Relaxed structures from a DFT study of Cl at the asymmetric 52.2° grain boundary (3 -4 0)/(2 -11 10) (Σ75) in CsCl-type NiAl

They can include metastable forms and reference structures, such as a clean host or a free molecule. Learned potentials proposed many of the starting structures, and made any amorphous part.

A form of the boundary (Al153Cl8Ni153), relaxed in r2SCAN:
314
Lattice="8.5913 0 -0.0071 -2.8638 14.3188 -0.0031 0.6776 -5.3282 31.4469" pbc="T T T"
Al 0 0 0
Al 5.733 0.001 -0.003
Al -0.032 14.306 0.002
Ni -1.427 12.317 0.302
Ni 1.431 12.318 0.289
Ni 4.293 12.322 0.289
Al -0.002 10.32 0.537
Al 2.87 10.324 0.534
Al 5.726 10.322 0.539
Ni -1.435 8.297 0.802
Ni 1.423 8.289 0.825
Ni 4.306 8.293 0.815
Al 2.858 6.287 1.147
Al -0.003 6.293 1.154
Al 5.731 6.282 1.157
Ni 4.278 4.278 1.44
Ni 7.178 4.285 1.446
Ni 1.427 4.29 1.457
Al 0.013 2.27 1.732
Al 5.725 2.275 1.747
Al 2.855 2.271 1.764
Ni 1.432 0.288 2.108
Ni 4.294 0.3 2.078
Ni 7.168 0.306 2.1
Al 0 12.614 2.333
Al 2.857 12.625 2.307
Al 5.74 12.625 2.31
Ni -1.433 10.602 2.524
Ni 1.425 10.597 2.521
Ni 4.308 10.608 2.529
Al 2.901 8.598 2.736
Al -0.029 8.596 2.78
Al 5.715 8.572 2.764
Ni 4.282 6.547 3.124
Ni 1.403 6.592 3.146
Ni 7.188 6.549 3.152
Al 2.824 4.537 3.438
Al 5.712 4.54 3.396
Al 0.059 4.575 3.462
Ni 7.209 2.599 3.725
Ni 1.385 2.525 3.833
Ni 4.293 2.549 3.819
Al 2.868 0.56 4.134
Al 5.758 0.56 4.136
Al -0.024 0.539 4.174
Ni 4.302 12.854 4.324
Ni -1.403 12.928 4.42
Ni 1.416 12.902 4.382
Al 2.846 10.899 4.502
Al 5.759 10.924 4.523
Ni 1.529 8.844 4.601
Al 0.009 10.826 4.563
Ni -1.563 8.893 4.675
Ni 4.32 8.881 4.762
Al 2.874 6.904 4.99
Al 5.715 6.873 5.097
Ni 7.128 4.896 5.228
Al -0.074 7.057 5.17
Ni 4.298 4.75 5.301
Al -0.085 2.72 5.826
Al 2.857 2.727 5.786
Al 5.796 2.764 5.767
Ni 4.38 0.863 6.163
Ni 1.377 0.899 6.279
Ni 4.28 11.006 6.431
Al 2.913 13.116 6.353
Al 5.627 13.136 6.439
Al 2.95 -1 6.512
Ni 0.043 9.087 6.538
Ni 1.416 11.195 6.52
Ni -1.307 11.364 6.508
Al 2.7 9.132 6.598
Ni 7.093 0.894 6.732
Al 6.023 9.301 6.777
Cl 2.709 5.651 6.856
Cl -0.248 4.662 7.107
Cl 5.249 4.132 7.688
Cl 5.465 7.222 7.718
Al 0.417 7.559 8.187
Ni 4.177 9.053 8.412
Al -0.607 10.298 8.496
Ni 5.661 11.087 8.504
Al 3.189 11.461 8.53
Al 5.147 0.146 8.609
Al 0.314 1.329 8.622
Ni 1.626 9.622 8.558
Al 1.344 -1.332 8.7
Ni 7.442 -0.748 8.732
Ni 2.741 0.713 8.73
Ni 0.871 12.348 8.667
Ni 6.634 1.957 9.288
Al 4.119 2.665 9.255
Ni 1.782 3.28 9.521
Al -0.561 4.018 9.528
Ni 5.634 4.637 9.847
Al 3.118 5.336 9.82
Ni 0.772 6.042 10.002
Al 7.021 6.655 10.025
Al 2.324 7.989 10.098
Ni 4.636 7.271 10.168
Ni -0.153 8.656 10.317
Al 5.991 9.379 10.254
Ni 3.593 10.065 10.496
Ni 5.562 -1.572 10.62
Al 1.234 10.748 10.574
Ni -1.16 11.392 10.584
Al 5.066 12.063 10.639
Al 3.182 -0.912 10.753
Ni 0.799 -0.226 10.791
Al 7.037 0.348 10.969
Ni 4.666 1.012 10.974
Al 2.28 1.662 11.14
Ni -0.086 2.313 11.234
Al 6.101 2.976 11.448
Ni 3.707 3.663 11.512
Al 1.303 4.347 11.651
Ni -1.091 5.005 11.76
Al 5.096 5.717 11.898
Ni 2.684 6.418 11.987
Al 0.309 7.069 12.103
Ni 6.515 7.805 12.107
Al 4.124 8.421 12.241
Ni 1.727 9.072 12.32
Al -0.665 9.785 12.419
Ni 5.532 10.449 12.47
Al 3.147 11.12 12.583
Al 1.254 -1.866 12.726
Ni 0.754 11.8 12.674
Ni 7.471 -1.234 12.854
Al 5.105 -0.567 12.888
Ni 2.736 0.095 12.989
Al 0.356 0.743 13.094
Ni 6.584 1.386 13.228
Al 4.191 2.063 13.296
Ni 1.81 2.72 13.381
Al -0.591 3.388 13.521
Ni 5.614 4.078 13.633
Al 3.2 4.757 13.73
Ni 0.796 5.421 13.836
Al 6.994 6.123 13.932
Ni 4.597 6.799 14.043
Al 2.208 7.461 14.152
Ni -0.187 8.152 14.224
Al 6.023 8.813 14.305
Ni 3.636 9.474 14.413
Al 1.256 10.141 14.487
Ni -1.129 10.817 14.597
Al 5.084 11.461 14.665
Ni 5.559 -2.192 14.768
Al 3.189 -1.514 14.849
Ni 0.806 -0.873 14.945
Al 7.024 -0.207 15.041
Ni 4.648 0.459 15.122
Al 2.263 1.128 15.211
Ni -0.116 1.782 15.329
Al 6.081 2.465 15.424
Ni 3.691 3.143 15.505
Al 1.291 3.807 15.613
Ni 7.485 4.489 15.716
Al 5.088 5.172 15.832
Ni 2.688 5.836 15.94
Al 0.298 6.513 16.021
Ni 6.495 7.197 16.117
Al 4.116 7.851 16.234
Ni 1.731 8.52 16.323
Al -0.645 9.186 16.405
Ni 5.573 9.852 16.5
Al 3.19 10.493 16.596
Ni 0.82 11.171 16.677
Al 1.295 -2.483 16.78
Ni 7.508 -1.839 16.848
Al 5.122 -1.163 16.958
Ni 2.743 -0.495 17.032
Al 0.356 0.165 17.14
Ni 6.566 0.826 17.221
Al 4.171 1.518 17.294
Ni 1.782 2.18 17.403
Al -0.616 2.855 17.514
Ni 5.583 3.557 17.61
Al 3.179 4.221 17.715
Ni 0.765 4.901 17.813
Al 6.97 5.59 17.925
Ni 4.569 6.258 18.065
Al 2.188 6.916 18.15
Ni -0.205 7.593 18.217
Al 6.023 8.236 18.352
Ni 3.643 8.883 18.457
Al 1.274 9.545 18.557
Ni -1.092 10.212 18.592
Al 5.124 10.845 18.719
Ni 5.625 -2.822 18.771
Al 3.232 -2.142 18.862
Ni 0.847 -1.471 18.975
Al 7.044 -0.807 19.027
Ni 4.651 -0.093 19.125
Al 2.255 0.558 19.205
Ni -0.136 1.174 19.339
Al 6.07 1.909 19.342
Ni 3.695 2.56 19.458
Al 1.283 3.262 19.547
Ni 7.47 3.973 19.685
Al 5.076 4.631 19.794
Ni 2.672 5.316 19.933
Al 0.278 6.002 19.997
Ni 6.465 6.665 20.211
Al 4.099 7.317 20.306
Ni 1.713 7.967 20.471
Al -0.658 8.631 20.476
Ni 5.58 9.205 20.654
Al 3.196 9.891 20.692
Al 1.313 -3.084 20.806
Ni 0.817 10.55 20.825
Ni 7.539 -2.413 20.862
Al 5.145 -1.77 20.871
Ni 2.786 -1.086 20.949
Ni 6.532 0.323 21.129
Al 0.388 -0.401 21.191
Al 4.055 0.989 21.347
Ni 1.743 1.708 21.278
Al -0.642 2.324 21.421
Ni 5.607 2.937 21.443
Al 3.261 3.643 21.625
Ni 0.745 4.342 21.598
Al 6.94 4.961 21.917
Ni 4.597 5.698 21.925
Al 2.26 6.314 22.191
Ni -0.255 7.021 22.157
Ni 3.638 8.266 22.715
Ni -1.063 9.727 22.713
Al 5.035 10.31 22.745
Ni 5.508 -3.369 22.778
Al 6.065 7.649 22.823
Al 1.232 8.833 22.836
Al 3.19 -2.483 22.915
Ni 0.718 -2.108 22.941
Al 6.986 -1.319 22.949
Ni 4.753 -0.643 22.888
Ni 2.202 -0.074 23.034
Al 5.962 1.42 23.258
Cl 0.914 1.756 23.728
Cl 1.13 4.847 23.758
Cl 6.627 4.316 24.338
Cl 3.67 3.328 24.589
Al 0.355 -0.322 24.668
Ni -0.714 8.085 24.713
Al 3.679 -0.154 24.847
Ni 7.686 -2.386 24.938
Ni 4.963 -2.217 24.925
Ni 6.336 -0.108 24.908
Al 3.429 9.978 24.933
Al 0.752 -4.157 25.007
Ni 2.099 -2.027 25.014
Al 3.466 -4.137 25.092
Ni 5.002 8.079 25.167
Ni 1.999 8.116 25.283
Al 6.464 6.259 25.62
Al 0.583 6.214 25.679
Al 3.522 6.252 25.659
Ni 2.081 4.229 26.144
Ni -0.749 4.083 26.217
Al 6.453 1.921 26.275
Al 0.664 2.106 26.349
Al 3.505 2.075 26.456
Ni 2.059 0.097 26.684
Ni 4.85 0.135 26.845
Ni 7.942 0.086 26.77
Al 0.62 -1.945 26.922
Al 3.533 -1.92 26.943
Al 6.37 -1.847 26.883
Ni 7.782 -3.95 27.025
Ni 2.077 -3.875 27.122
Ni 4.963 -3.923 27.064
Al 0.621 8.419 27.31
Al 3.511 8.419 27.311
Al 6.402 8.44 27.271
Ni 2.086 6.43 27.626
Ni 4.994 6.454 27.612
Ni -0.83 6.379 27.721
Al 0.667 4.439 28.05
Al 3.555 4.442 28.007
Al 6.32 4.404 27.984
Ni -0.809 2.429 28.294
Ni 2.097 2.432 28.321
Ni 4.976 2.386 28.3
Al 0.664 0.407 28.681
Al 3.478 0.38 28.71
Al 6.408 0.382 28.666
Ni 2.071 -1.629 28.917
Ni 4.954 -1.618 28.924
Ni 7.812 -1.624 28.922
Al 0.639 -3.647 29.135
Al 3.521 -3.646 29.139
Al 6.379 -3.636 29.112
Ni -0.789 8.673 29.345
Ni 4.947 8.69 29.337
Ni 2.085 8.679 29.368
Al 0.654 6.704 29.698
Al 3.523 6.708 29.682
Al 6.366 6.709 29.713
Ni -0.799 4.694 29.999
Ni 2.101 4.7 30.005
Ni 4.952 4.689 29.988
Al 0.648 2.696 30.288
Al 3.521 2.691 30.299
Al 6.382 2.686 30.292
Ni 2.073 0.686 30.63
Ni 4.956 0.69 30.621
Ni 7.813 0.682 30.643
Al 0.653 -1.344 30.906
Al 3.509 -1.345 30.912
Al 6.381 -1.341 30.909
Ni 7.806 -3.339 31.144
Ni 2.086 -3.343 31.157
Ni 4.948 -3.339 31.156

The guest in the perfect crystal (Al72ClNi72), relaxed in r2SCAN:
145
Lattice="12.8071 0 0 6.4036 11.455 0 2.5614 -5.7275 11.5264" pbc="T T T"
Ni 6.359 0.01 0.012
Ni 6.379 2.909 0.009
Ni 6.404 5.729 0.001
Al 1.967 1.482 0.629
Al 8.321 4.289 0.641
Al 14.73 4.288 0.644
Al 14.613 7.064 0.579
Al 8.36 10.037 0.644
Al 14.693 10.015 0.643
Al 8.284 1.471 0.654
Al 8.423 7.076 0.692
Cl 17.882 9.344 0.664
Ni 3.888 0.02 1.278
Ni 10.19 0.161 1.297
Ni 3.865 2.917 1.282
Ni 10.243 2.893 1.285
Ni 10.28 5.668 1.292
Ni 16.64 5.713 1.294
Ni 10.275 8.574 1.288
Ni 16.298 8.292 1.457
Al 5.774 1.454 1.928
Al 12.183 1.476 1.939
Al 5.773 4.303 1.94
Al 12.184 4.271 1.942
Al 12.168 7.123 1.922
Al 12.183 10.015 1.919
Al 5.794 7.072 1.98
Al 18.819 10.284 2.321
Ni 1.469 0.097 2.545
Ni 7.691 0.012 2.563
Ni 7.686 2.881 2.58
Ni 14.117 2.862 2.581
Ni 7.726 5.686 2.599
Ni 14.085 5.682 2.582
Ni 14.071 8.538 2.576
Ni 7.708 8.574 2.604
Al 3.248 -1.436 3.197
Al 9.594 -1.439 3.217
Al 3.276 1.478 3.223
Al 9.588 1.461 3.22
Al 9.628 4.282 3.221
Al 16.024 4.287 3.233
Al 9.642 7.145 3.207
Al 15.999 7.062 3.336
Ni 5.163 0.004 3.838
Ni 11.578 8.58 3.826
Ni 5.161 2.878 3.873
Ni 11.533 2.853 3.872
Ni 5.153 5.693 3.903
Ni 11.543 5.7 3.851
Ni 17.975 8.575 3.878
Ni 11.427 0.06 3.952
Al 7.063 -1.445 4.475
Al 7.059 1.431 4.483
Al 13.455 1.421 4.488
Al 7.066 4.294 4.504
Al 13.454 4.275 4.507
Al 13.451 7.129 4.503
Al 7.07 7.154 4.495
Al 13.511 -1.432 4.583
Ni 2.589 0.018 5.114
Ni 8.96 -0.003 5.137
Ni 8.969 2.871 5.137
Ni 8.986 5.721 5.118
Ni 9.005 8.592 5.1
Ni 15.371 8.575 5.149
Ni 15.378 2.859 5.157
Ni 15.357 5.686 5.19
Al 4.503 -1.427 5.741
Al 10.907 7.156 5.749
Al 10.882 -1.457 5.771
Al 4.498 1.429 5.766
Al 10.871 1.455 5.807
Al 10.894 4.292 5.773
Al 17.285 4.285 5.786
Al 17.29 7.141 5.794
Ni 6.404 -2.867 6.395
Ni 12.795 -2.882 6.416
Ni 6.425 -0.005 6.383
Ni 12.785 0.003 6.412
Ni 6.42 2.853 6.395
Ni 12.805 2.853 6.419
Ni 6.424 5.738 6.406
Ni 12.794 5.714 6.423
Al 8.32 -1.449 7.032
Al 14.733 -1.426 7.033
Al 8.325 1.425 7.037
Al 14.713 1.418 7.048
Al 8.333 4.293 7.036
Al 8.354 7.194 6.987
Al 14.707 4.277 7.08
Al 14.708 7.152 7.058
Ni 3.847 -2.848 7.646
Ni 10.232 -2.873 7.688
Ni 3.834 -0.006 7.664
Ni 10.245 -0.037 7.662
Ni 16.623 2.838 7.689
Ni 10.234 2.874 7.686
Ni 10.26 5.737 7.665
Ni 16.614 5.734 7.709
Al 18.506 4.292 8.23
Al 12.157 -1.453 8.317
Al 5.752 -1.434 8.295
Al 5.747 1.416 8.303
Al 12.153 1.415 8.325
Al 12.15 4.289 8.338
Al 18.557 7.141 8.337
Al 12.159 7.168 8.316
Ni 7.793 5.817 8.839
Ni 14.08 -2.871 8.922
Ni 7.668 -0.033 8.92
Ni 7.641 2.851 8.938
Ni 7.654 -2.849 8.955
Ni 14.063 -0.025 8.954
Ni 14.038 2.843 8.985
Ni 14.049 5.728 8.979
Al 9.61 1.361 9.514
Al 3.231 -4.251 9.577
Al 9.536 -4.263 9.604
Al 9.589 -1.439 9.599
Al 15.99 -1.443 9.574
Al 15.975 1.409 9.59
Al 9.615 4.312 9.6
Al 15.962 4.277 9.608
Ni 11.495 -2.871 10.235
Ni 5.128 -2.84 10.23
Ni 5.083 -0.045 10.206
Ni 11.526 -0.042 10.229
Ni 11.533 2.829 10.246
Ni 17.91 2.847 10.196
Ni 11.53 5.754 10.246
Ni 17.748 5.793 10.271
Al 19.648 4.566 10.465
Al 7.005 1.345 10.837
Al 7.036 -4.272 10.888
Al 13.438 -4.248 10.865
Al 13.429 -1.458 10.864
Al 7.036 -1.423 10.877
Al 13.441 1.397 10.887
Al 13.43 4.29 10.892
Ni 9.284 2.623 11.39
Ni 15.437 -5.557 11.499
Ni 15.377 -2.829 11.518
Ni 15.33 -0.067 11.511
Ni 15.334 2.842 11.514

The guest in the perfect crystal (Al72ClNi72), relaxed in r2SCAN:
145
Lattice="12.8071 0 0 6.4036 11.455 0 2.5614 -5.7275 11.5264" pbc="T T T"
Ni 6.401 0.039 0.017
Ni 12.806 8.554 0.011
Al 1.933 1.455 0.639
Al 8.316 4.323 0.641
Al 14.723 4.274 0.633
Al 8.333 7.145 0.647
Al 14.71 7.124 0.643
Al 14.693 10.024 0.646
Al 8.305 1.468 0.651
Cl 6.742 10.042 0.668
Al 8.864 10.025 0.685
Ni 10.193 -0.013 1.295
Ni 3.939 0.161 1.329
Ni 3.859 2.893 1.285
Ni 10.224 2.899 1.295
Ni 10.261 5.706 1.284
Ni 16.63 5.696 1.296
Ni 10.347 8.437 1.323
Ni 16.595 8.598 1.286
Al 5.811 1.502 1.939
Al 12.164 1.452 1.925
Al 5.772 4.322 1.929
Al 12.179 4.273 1.916
Al 5.757 7.138 1.941
Al 12.219 7.094 1.93
Al 12.165 10.028 1.916
Al 18.271 10.001 2.362
Ni 7.674 0.02 2.562
Ni 7.697 2.91 2.579
Ni 14.106 2.858 2.579
Ni 7.699 5.733 2.589
Ni 14.106 5.685 2.57
Ni 14.08 8.578 2.554
Ni 14.18 0.065 2.707
Ni 7.768 8.52 2.718
Al 3.257 -1.43 3.243
Al 3.239 1.474 3.243
Al 9.593 1.457 3.202
Al 9.616 4.304 3.215
Al 16.019 4.29 3.22
Al 9.643 7.124 3.237
Al 15.997 7.136 3.204
Al 9.505 -1.433 3.258
Ni 5.162 0.034 3.832
Ni 11.556 5.688 3.849
Ni 11.57 8.572 3.822
Ni 11.519 0.148 3.922
Ni 5.146 2.911 3.863
Ni 11.534 2.882 3.853
Ni 5.124 5.706 3.87
Ni 17.92 8.428 3.951
Al 7.048 -1.427 4.482
Al 13.462 -1.434 4.529
Al 7.057 1.459 4.493
Al 13.47 1.463 4.519
Al 7.054 4.306 4.513
Al 13.463 4.287 4.494
Al 7.065 7.12 4.534
Al 13.465 7.144 4.48
Ni 8.973 0.029 5.133
Ni 8.971 2.883 5.133
Ni 15.382 2.879 5.149
Ni 8.987 5.716 5.146
Ni 15.368 5.711 5.133
Ni 15.377 8.56 5.135
Ni 2.588 0.014 5.159
Ni 8.992 8.585 5.155
Al 4.511 -1.419 5.734
Al 10.886 -1.44 5.741
Al 10.915 7.16 5.739
Al 4.502 1.451 5.769
Al 10.881 1.466 5.791
Al 10.903 4.296 5.761
Al 17.297 4.296 5.799
Al 17.275 7.11 5.824
Ni 6.413 -2.862 6.379
Ni 12.792 -2.877 6.414
Ni 6.412 0.012 6.386
Ni 12.795 0.006 6.406
Ni 6.419 2.871 6.442
Ni 12.816 2.876 6.42
Ni 12.817 5.727 6.402
Ni 19.225 5.714 6.46
Al 8.321 -1.432 7.022
Al 14.717 -1.43 7.034
Al 8.321 1.438 7.042
Al 14.725 1.432 7.047
Al 8.322 7.16 7.044
Al 14.724 7.16 7.045
Al 8.326 4.296 7.055
Al 14.73 4.299 7.056
Ni 3.845 -2.842 7.608
Ni 10.248 -0.022 7.644
Ni 10.269 5.74 7.627
Ni 10.233 -2.853 7.684
Ni 3.83 -0.004 7.652
Ni 10.264 2.873 7.655
Ni 16.629 2.857 7.7
Ni 16.624 5.725 7.724
Al 5.753 -1.431 8.293
Al 12.149 -1.43 8.31
Al 5.743 1.426 8.318
Al 12.169 1.43 8.318
Al 12.181 4.305 8.318
Al 18.548 4.291 8.342
Al 12.176 7.175 8.301
Al 18.544 7.162 8.335
Ni 7.672 -2.844 8.946
Ni 14.054 -2.845 8.933
Ni 7.659 -0.017 8.933
Ni 14.067 -0.013 8.941
Ni 14.086 2.847 8.956
Ni 7.673 2.854 8.968
Ni 14.086 5.748 8.956
Ni 20.475 5.743 8.965
Al 3.247 -4.225 9.479
Al 9.642 1.376 9.5
Al 9.612 4.308 9.511
Al 9.576 -4.267 9.609
Al 9.584 -1.418 9.583
Al 15.993 -1.44 9.566
Al 15.984 1.405 9.597
Al 15.992 4.291 9.615
Ni 5.132 -2.852 10.224
Ni 11.473 -2.825 10.23
Ni 11.53 -0.006 10.233
Ni 17.881 -0.036 10.217
Ni 17.858 2.844 10.243
Ni 11.557 2.884 10.224
Ni 11.56 5.723 10.218
Ni 17.852 5.744 10.251
Al 13.549 4.299 10.843
Al 19.744 4.298 10.841
Al 7.05 -4.264 10.871
Al 13.313 -4.224 10.863
Al 7.025 -1.429 10.872
Al 13.429 -1.43 10.873
Al 6.913 1.362 10.857
Al 13.453 1.405 10.87
Ni 15.241 -5.348 11.274
Ni 8.829 2.502 11.303
Ni 8.962 -2.804 11.52
Ni 15.35 -2.849 11.485
Ni 15.371 -0.056 11.51
Ni 8.94 -0.006 11.501
